Relaxed crystal structures

ThRhIn5 (P4/mmm), relaxed in r2SCAN:
{"group": "P4/mmm", "cell": {"a": 4.698, "c": 7.573}, "sites": [["Th", "1a", 0, 0, 0], ["In", "4i", 0, 0.5, 0.3066], ["In", "1c", 0.5, 0.5, 0], ["Rh", "1b", 0, 0, 0.5]]}

Pd5InAl (P4/mmm), relaxed in r2SCAN:
{"group": "P4/mmm", "cell": {"a": 4.075, "c": 6.776}, "sites": [["Pd", "1a", 0, 0, 0], ["Pd", "4i", 0, 0.5, 0.2869], ["In", "1c", 0.5, 0.5, 0], ["Al", "1b", 0, 0, 0.5]]}

Pd5InBr (P4/mmm), relaxed in PBEsol:
{"group": "P4/mmm", "cell": {"a": 3.945, "c": 7.719}, "sites": [["Pd", "1a", 0, 0, 0], ["Pd", "4i", 0, 0.5, 0.2531], ["In", "1c", 0.5, 0.5, 0], ["Br", "1b", 0, 0, 0.5]]}

Pd3In4 (P4/mmm), relaxed in PBEsol:
{"group": "P4/mmm", "cell": {"a": 4.558, "c": 6.388}, "sites": [["Pd", "1a", 0, 0, 0], ["In", "4i", 0, 0.5, 0.2576], ["Pd", "1c", 0.5, 0.5, 0], ["Pd", "1b", 0, 0, 0.5]]}

Pd4CuInSi (P4/mmm), relaxed in r2SCAN:
{"group": "P4/mmm", "cell": {"a": 3.984, "c": 6.725}, "sites": [["Cu", "1a", 0, 0, 0], ["Pd", "4i", 0, 0.5, 0.2884], ["In", "1c", 0.5, 0.5, 0], ["Si", "1b", 0, 0, 0.5]]}

Pd4AgInSi (P4/mmm), relaxed in PBEsol:
{"group": "P4/mmm", "cell": {"a": 3.995, "c": 6.867}, "sites": [["Ag", "1a", 0, 0, 0], ["Pd", "4i", 0, 0.5, 0.2958], ["In", "1c", 0.5, 0.5, 0], ["Si", "1b", 0, 0, 0.5]]}

LiPd4InSi (P4/mmm), relaxed in PBEsol:
{"group": "P4/mmm", "cell": {"a": 3.982, "c": 6.683}, "sites": [["Li", "1a", 0, 0, 0], ["Pd", "4i", 0, 0.5, 0.2891], ["In", "1c", 0.5, 0.5, 0], ["Si", "1b", 0, 0, 0.5]]}

MgPd4InAl (P4/mmm), relaxed in r2SCAN:
{"group": "P4/mmm", "cell": {"a": 4.18, "c": 6.57}, "sites": [["Mg", "1a", 0, 0, 0], ["Pd", "4i", 0, 0.5, 0.2802], ["In", "1c", 0.5, 0.5, 0], ["Al", "1b", 0, 0, 0.5]]}

NaPd4InSi (P4/mmm), relaxed in PBEsol:
{"group": "P4/mmm", "cell": {"a": 4.028, "c": 6.891}, "sites": [["Na", "1a", 0, 0, 0], ["Pd", "4i", 0, 0.5, 0.297], ["In", "1c", 0.5, 0.5, 0], ["Si", "1b", 0, 0, 0.5]]}

LiPd4InGe (P4/mmm), relaxed in r2SCAN:
{"group": "P4/mmm", "cell": {"a": 4.049, "c": 6.79}, "sites": [["Li", "1a", 0, 0, 0], ["Pd", "4i", 0, 0.5, 0.2809], ["In", "1c", 0.5, 0.5, 0], ["Ge", "1b", 0, 0, 0.5]]}

LiPd4InSi (P4/mmm), relaxed in r2SCAN:
{"group": "P4/mmm", "cell": {"a": 4.009, "c": 6.716}, "sites": [["Li", "1a", 0, 0, 0], ["Pd", "4i", 0, 0.5, 0.2894], ["In", "1c", 0.5, 0.5, 0], ["Si", "1b", 0, 0, 0.5]]}
